Relaxed surfaces of KHf3N4 (R-3m)

Miller indices refer to the conventional cell with roughly a = 3.2 Å, c = 69.8 Å. A slab's termination, or an adsorbate's site, needn't be the most stable one. Unless it was free, the lattice is the bulk crystal's, which may come from another functional.

A (0001) slab with Hf2K2N3 beyond the crystal's formula (Hf8K4N11), relaxed in r2SCAN+rVV10:
23
Lattice="3.2358 0 0 -1.6179 2.8023 0 0 0 47.7851" pbc="T T F"
K 0 0 7.856
N 0 1.868 9.87
Hf 1.618 0.934 10.886
N 0 0 12.275
Hf 0 1.868 13.704
N 1.618 0.934 14.674
K 0 0 16.803
N 0 1.868 18.918
Hf 1.618 0.934 19.895
N 0 0 21.308
Hf 0 1.868 22.648
N 1.618 0.934 23.893
Hf 0 0 25.137
N 0 1.868 26.477
Hf 1.618 0.934 27.89
N 0 0 28.867
K 0 1.868 30.982
N 1.618 0.934 33.111
Hf 0 0 34.081
N 0 1.868 35.51
Hf 1.618 0.934 36.899
N 0 0 37.915
K 0 1.868 39.929

A (0001) slab with HfKN beyond the crystal's formula (Hf10K4N13), relaxed in r2SCAN+rVV10:
27
Lattice="3.2358 0 0 -1.6179 2.8023 0 0 0 52.9512" pbc="T T F"
K 0 0 7.879
N 0 1.868 9.872
Hf 1.618 0.934 10.898
N 0 0 12.276
Hf 0 1.868 13.622
N 1.618 0.934 14.875
Hf 0 0 16.114
N 0 1.868 17.449
Hf 1.618 0.934 18.869
N 0 0 19.843
K 0 1.868 21.967
N 1.618 0.934 24.086
Hf 0 0 25.058
N 0 1.868 26.476
Hf 1.618 0.934 27.893
N 0 0 28.866
K 0 1.868 30.985
N 1.618 0.934 33.108
Hf 0 0 34.082
N 0 1.868 35.502
Hf 1.618 0.934 36.837
N 0 0 38.076
Hf 0 1.868 39.329
N 1.618 0.934 40.675
Hf 0 0 42.053
N 0 1.868 43.079
K 1.618 0.934 45.073

A (0001) slab with Hf4N5 beyond the crystal's formula (Hf10K2N13), relaxed in r2SCAN+rVV10:
25
Lattice="3.2358 0 0 -1.6179 2.8023 0 0 0 48.7118" pbc="T T F"
N 0 0 7.856
Hf 0 1.868 8.595
N 1.618 0.934 10.255
Hf 0 0 11.435
N 0 1.868 12.731
Hf 1.618 0.934 14.024
N 0 0 15.332
Hf 0 1.868 16.753
N 1.618 0.934 17.73
K 0 0 19.847
N 0 1.868 21.967
Hf 1.618 0.934 22.939
N 0 0 24.356
Hf 0 1.868 25.773
N 1.618 0.934 26.745
K 0 0 28.865
N 0 1.868 30.982
Hf 1.618 0.934 31.959
N 0 0 33.38
Hf 0 1.868 34.688
N 1.618 0.934 35.98
Hf 0 0 37.277
N 0 1.868 38.457
Hf 1.618 0.934 40.117
N 0 0 40.856
